Relaxed crystal structures

Co5Ni (P-62m), relaxed in r2SCAN:
{"group": "P-62m", "cell": {"a": 4.286, "c": 3.997}, "sites": [["Co", "2c", "1/3", "2/3", 0], ["Co", "3g", 0.3331, 0, 0.5], ["Ni", "1a", 0, 0, 0]]}

TiCo5 (Cmmm), relaxed in r2SCAN:
{"group": "Cmmm", "cell": {"a": 3.483, "b": 10.996, "c": 3.575}, "sites": [["Ti", "2a", 0, 0, 0], ["Co", "2c", 0.5, 0, 0.5], ["Co", "4i", 0, 0.3259, 0], ["Co", "4j", 0, 0.1739, 0.5]]}

Ti3Co5 (Im-3m), relaxed in r2SCAN:
{"group": "Im-3m", "cell": {"a": 5.863}, "sites": [["Ti", "6b", 0, 0.5, 0.5], ["Co", "2a", 0, 0, 0], ["Co", "8c", 0.25, 0.25, 0.25]]}
